Relaxed surfaces of Cs2HfO3 (Cmcm)

Miller indices refer to the conventional cell with roughly a = 11.2 Å, b = 7.7 Å, c = 5.9 Å. A slab's termination, or an adsorbate's site, needn't be the most stable one. Unless it was free, the lattice is the bulk crystal's, which may come from another functional.

A (110) slab (8 Cs, 4 Hf and 12 O atoms), relaxed in r2SCAN+rVV10 with the first 6 atoms held:
24
Lattice="5.8657 0 0 0 6.7991 0 0 0 28.8192" pbc="T T F"
Cs 4.399 6.246 12.455
O 1.466 1.057 13.344
Cs 1.466 4.988 14.301
Cs 4.399 2.473 14.518
O 4.399 6.404 15.475
Cs 1.466 1.215 16.364
Cs 4.399 0.184 8.378
O 4.399 4.304 9.422
Cs 1.466 5.374 10.097
O 2.962 1.438 10.49
O 5.836 1.438 10.49
Hf 4.399 2.947 10.773
Hf 1.466 2.108 11.749
O 0.016 3.58 12.046
O 2.917 3.58 12.046
O 2.948 3.881 16.773
O 5.85 3.881 16.773
Hf 4.399 5.354 17.07
Hf 1.466 4.514 18.046
O 0.029 6.023 18.329
O 2.903 6.023 18.329
Cs 4.399 2.087 18.723
O 1.466 3.157 19.397
Cs 1.466 0.478 20.441

A (100) slab (8 Cs, 4 Hf and 12 O atoms), relaxed in r2SCAN+rVV10:
24
Lattice="5.8657 0 0 0 7.6575 0 0 0 25.6615" pbc="T T F"
Cs 1.466 2.48 8.164
Cs 4.399 5.177 8.164
O 0 0 8.739
O 2.933 0 8.739
Hf 4.399 0.659 10.023
O 4.399 2.574 9.972
O 1.466 5.083 9.972
Hf 1.466 6.998 10.023
O 0 0 11.361
O 2.933 0 11.361
Cs 1.466 2.723 11.852
Cs 4.399 4.934 11.852
Cs 4.399 1.106 13.81
Cs 1.466 6.552 13.81
O 0 3.829 14.301
O 2.933 3.829 14.301
Hf 1.466 3.17 15.639
Hf 4.399 4.488 15.639
O 1.466 1.255 15.69
O 4.399 6.403 15.69
O 0 3.829 16.923
O 2.933 3.829 16.923
Cs 4.399 1.348 17.498
Cs 1.466 6.309 17.498

A (111) slab (12 Cs, 6 Hf and 18 O atoms), relaxed in r2SCAN+rVV10 with the first 14 atoms held:
36
Lattice="6.7991 0 0 2.487 8.6284 0 0 0 28.7792" pbc="T T F"
Cs 3.041 6.091 11.986
Cs 1.272 1.231 12.492
O 5.704 7.428 12.746
Cs 6.813 4.578 13.388
Hf 7.156 8.588 13.67
O 5.407 1.888 13.882
O 2.882 3.876 14.038
O 8.229 7.433 14.741
O 3.217 0.793 14.897
Hf 3.956 2.721 15.109
Cs 4.298 6.731 15.391
O 5.407 3.881 16.033
Cs 0.553 1.45 16.287
Cs 8.071 5.218 16.794
Cs 4.022 5.843 8.147
O 6.08 3.776 8.204
Cs 6.968 0.906 8.88
O 7.837 6.514 9.466
Hf 7.098 4.644 9.564
O 5.161 8.437 9.863
O 1.395 3.421 10.559
O 5.692 5.405 10.731
Cs 4.173 2.65 10.818
Hf 6.422 7.401 10.815
O 7.849 8.57 11.681
O 3.262 2.74 17.098
Cs 4.451 0.031 17.961
Hf 4.689 3.909 17.965
O 5.419 5.904 18.048
O 2.917 7.888 18.22
O 5.951 2.873 18.916
Hf 4.013 6.665 19.215
O 3.274 4.795 19.313
Cs 1.656 1.775 19.9
Cs 7.089 5.467 20.632
O 5.031 7.533 20.575

A (311) slab (16 Cs, 8 Hf and 24 O atoms), relaxed in r2SCAN+rVV10 with the first 22 atoms held:
48
Lattice="8.9796 0 0 0.5666 9.6292 0 0 0 27.2007" pbc="T T F"
O 4.951 3.81 11.714
Hf 7.008 4.079 11.653
Cs 4.436 6.89 11.805
Cs 1.013 0.474 11.869
O 7.571 8.355 11.903
Cs 4.832 0.767 12.413
O 7.821 2.515 12.379
Cs 1.976 3.98 12.477
Hf 8.384 6.791 12.629
O 1.461 7.06 12.568
O 6.867 5.484 13.173
O 3.377 8.734 14.027
O 8.783 7.158 14.633
Hf 1.86 7.427 14.571
Cs 7.701 0.609 14.723
O 1.856 2.074 14.821
Cs 4.844 3.821 14.788
Cs 8.664 4.115 15.331
O 2.673 5.863 15.298
Cs 5.808 7.328 15.396
Hf 2.669 0.51 15.548
O 4.726 0.779 15.487
O 4.43 2.051 8.193
O 1.168 0.622 8.612
Cs 6.115 6.63 8.622
Cs 0.596 3.551 8.814
Hf 3.068 0.821 8.97
O 3.692 5.1 9.226
Cs 7.085 0.649 9.382
Cs 1.682 7.196 9.398
O 6.568 3.7 9.632
O 4.406 8.809 9.612
Hf 4.537 3.467 9.722
O 3.04 2.129 10.456
O 8.511 5.383 11.08
O 1.732 8.835 16.121
O 6.637 2.46 16.745
Hf 5.14 1.121 17.479
O 3.109 0.889 17.569
O 5.838 5.409 17.589
Cs 2.592 3.94 17.819
Cs 8.561 7.022 17.802
O 6.551 9.118 17.975
Hf 6.609 3.768 18.23
Cs 0.101 1.037 18.387
O 8.509 3.967 18.589
Cs 4.128 7.588 18.579
O 5.247 2.538 19.008

A (312) slab (20 Cs, 10 Hf and 30 O atoms), relaxed in r2SCAN+rVV10 with the first 24 atoms held:
60
Lattice="8.9796 0 0 1.3819 12.7119 0 0 0 26.6898" pbc="T T F"
Hf 2.636 5.084 11.317
Cs 2.917 8.886 11.432
Cs 1.944 0.453 11.481
O 4.693 4.847 11.457
O 9.874 11.203 11.457
O 1.824 3.45 11.867
O 5.905 7.596 12.612
Cs 4.812 2.16 13.047
O 3.035 6.199 13.022
Cs 5.785 10.592 12.998
O 8.216 12.555 13.022
Hf 5.092 5.961 13.162
Hf 9.733 11.232 13.528
Cs 8.631 2.322 13.643
O 6.609 4.639 13.668
Cs 9.04 6.601 13.692
O 2.81 10.995 13.668
O 8.92 9.598 14.078
O 2.64 1.031 14.823
Cs 2.52 4.028 15.209
O 4.951 5.99 15.232
O 10.132 12.346 15.232
Cs 2.929 8.308 15.258
Hf 3.209 12.109 15.373
Cs 1.966 10.89 8.346
O 3.232 0.337 8.495
O 8.388 6.025 8.456
O 2.034 8.126 8.52
Cs 0.935 2.456 8.571
Cs 5.033 7.306 8.748
Hf 1.218 6.439 8.932
Cs 4.808 2.768 9.073
O 7.894 11.666 9.147
O 2.602 4.974 9.202
Hf 5.881 11.813 9.303
O 5.097 10.141 9.813
O 7.875 1.517 10.542
Cs 7.979 8.773 10.662
Cs 7.654 4.51 10.833
O 1.118 6.461 10.911
O 4.923 0.081 10.967
Hf 8.422 12.569 10.958
O 8.52 4.4 15.723
Hf 6.403 4.625 15.732
O 4.727 10.733 15.779
Cs 7.171 12.683 15.856
Cs 6.846 8.42 16.028
O 5.569 2.964 16.147
O 9.728 7.052 16.877
Hf 8.944 5.38 17.386
O 6.931 5.527 17.543
O 3.243 12.219 17.488
Cs 8.635 1.714 17.617
Hf 4.628 10.755 17.758
Cs 9.792 9.887 17.941
Cs 3.528 2.026 18.118
O 1.232 4.144 18.195
O 3.811 9.068 18.17
O 6.437 11.169 18.234
Cs 3.88 6.303 18.344

A (112) slab (16 Cs, 8 Hf and 24 O atoms), relaxed in r2SCAN+rVV10 with the first 16 atoms held:
48
Lattice="6.7991 0 0 -1.825 13.9491 0 0 0 26.9326" pbc="T T F"
Cs -0.553 12.388 11.627
Hf -0.356 4.791 11.916
Hf 2.843 10.816 12.356
Cs 3.041 3.219 12.645
O 3.917 9.387 13.018
O 1.095 5.61 13.153
O 3.582 12.585 13.153
Cs -0.014 8.519 13.421
Cs 0.014 1.348 13.512
O 5.704 4.256 13.78
O 1.392 11.231 13.78
O 2.882 0.479 13.914
Cs 3.759 6.647 14.288
Hf 2.131 12.999 14.577
Hf 0.356 5.075 15.017
Cs -1.272 11.427 15.305
Cs -1.261 13.326 7.83
O 6.2 2.277 8.251
O 2.794 8.955 8.547
Cs 4.15 4.22 8.692
O 0.894 11.829 8.672
Hf 2.127 10.531 9.392
Cs 5.53 8.887 9.549
Hf 0.34 2.579 9.875
Cs 4.219 0.274 10.301
O 1.429 1.088 10.395
O 1.094 4.359 10.428
O 3.587 11.38 10.455
Cs 2.475 7.059 10.753
O 1.374 9.939 11.14
O 5.698 2.958 11.194
O 5.304 6.145 11.249
O 1.495 3.721 15.684
O 1.101 6.909 15.739
O 3.6 13.876 15.792
Cs 4.324 2.807 16.179
O 5.705 5.507 16.505
O 5.37 8.778 16.538
O 1.387 12.435 16.477
Cs 2.58 9.592 16.631
Hf -0.34 7.287 17.057
Cs 1.269 0.979 17.383
Hf 2.847 13.284 17.541
Cs 2.649 5.646 18.241
O 4.08 11.986 18.261
O 4.005 0.911 18.385
O 0.599 7.589 18.682
Cs -0.564 10.489 19.103

A (021) slab (16 Cs, 8 Hf and 24 O atoms), relaxed in r2SCAN+rVV10:
48
Lattice="8.9796 0 0 1.9485 8.7657 0 0 0 29.2046" pbc="T T F"
Cs 8.903 3.714 7.644
O 8.64 0.917 8.467
O 6.653 5.322 8.743
O 9.656 6.251 9.25
Hf 10.042 8.211 9.589
Cs 2.762 0.514 9.659
Cs 3.798 5.462 9.929
Cs 6.201 2.573 10.021
Hf 7.659 6.234 10.065
O 8.146 8.345 10.138
O 2.25 8.273 11.109
O 7.979 4.796 11.446
O 6.138 6.706 11.373
O 3.37 2.416 11.648
Cs 9.094 2.333 12.784
Hf 6.395 5.187 12.76
Cs 1.437 5.936 12.753
O 4.341 5.145 12.971
Cs 6.127 0.001 13.056
O 6.104 3.164 13.089
Cs 4.328 8.225 13.206
Hf 4.028 3.135 13.29
O 7.088 5.999 14.333
O 2.376 3.584 14.474
O 4.154 1.654 14.73
O 10.37 8.005 14.872
Hf 2.502 2.103 15.914
Cs 4.15 5.778 15.999
O 9.406 2.074 16.115
Cs 9.382 5.236 16.149
O 2.189 0.093 16.233
Hf 0.135 0.05 16.445
Cs 6.416 2.905 16.421
Cs 7.042 8.067 16.452
O 3.16 2.822 17.557
O 7.53 0.442 17.759
O 2.341 7.297 17.831
O 6.229 5.731 18.095
O 9.312 5.658 19.067
Hf 9.799 7.769 19.14
Cs 9.309 2.665 19.184
Cs 4.681 8.541 19.275
Cs 3.768 4.723 19.546
Hf 7.416 5.792 19.616
O 7.802 7.752 19.954
O 10.805 8.682 20.462
O 6.87 4.321 20.738
Cs 6.606 1.524 21.561

A (211) slab (24 Cs, 12 Hf and 36 O atoms), relaxed in r2SCAN+rVV10 with the first 32 atoms held:
72
Lattice="9.6459 0 0 2.512 14.5948 0 0 0 27.3379" pbc="T T F"
Hf 2.374 13.737 11.58
Cs 9.113 4.223 11.775
O 2.512 4.923 11.825
O 3.768 12.22 11.825
O 9.118 1.151 11.927
O 10.374 8.449 11.927
Cs 2.517 1.851 11.977
Hf 2.123 6.931 12.173
Cs 5.557 4.842 12.522
O 7.467 7.186 12.48
Cs 5.546 10.015 13.023
O 3.636 7.671 13.065
Hf 8.98 7.926 13.373
O 10.374 6.408 13.618
Cs 8.586 13.006 13.568
O 11.63 13.706 13.618
O 7.335 2.637 13.72
O 8.591 9.934 13.72
Cs 1.99 10.634 13.77
Hf 8.729 1.119 13.965
O 4.427 1.374 14.273
Cs 5.029 13.625 14.315
Cs 2.507 4.203 14.816
O 0.597 1.859 14.858
Hf 5.941 2.114 15.165
O 7.335 0.597 15.411
Cs 5.546 7.195 15.361
O 8.591 7.894 15.411
O 5.551 4.122 15.512
O 6.807 11.42 15.512
Cs 8.596 4.822 15.563
Hf 8.202 9.903 15.758
Cs 3.216 1.531 8.018
O 6.004 2.293 7.958
O 4.346 5.35 8.351
Cs 8.966 1.997 8.705
Hf 5.688 3.965 8.836
Cs 9.343 6.569 8.976
O 1.387 4.085 9.064
O 7.274 4.71 9.636
O 5.439 10.929 9.704
Hf 2.907 4.956 9.806
Cs 2.528 10.043 9.919
Cs 5.592 7.681 10.011
O 3.788 14.153 9.988
O 2.51 6.942 10.118
O 4.353 3.428 10.213
Hf 5.096 12.676 10.462
Cs 8.449 10.857 10.61
O 10.475 12.9 10.888
Cs 6.099 0.951 11.004
O 6.641 13.33 11.389
O 3.935 10.31 15.949
Cs 1.964 8.094 16.334
O 9.746 10.739 16.45
Cs 11.773 12.783 16.728
Hf 5.48 10.964 16.876
O 3.71 5.617 17.125
O 5.553 2.103 17.22
Cs 2.471 1.364 17.327
O 6.788 9.487 17.349
Cs 8.047 13.596 17.419
Hf 5.157 4.09 17.532
O 5.137 12.711 17.634
O 0.79 4.335 17.702
O 6.677 4.96 18.274
Cs 8.366 2.476 18.362
Hf 2.375 5.08 18.501
Cs 8.744 7.048 18.632
O 3.718 3.695 18.987
Cs 4.848 7.515 19.319
O 2.06 6.752 19.38
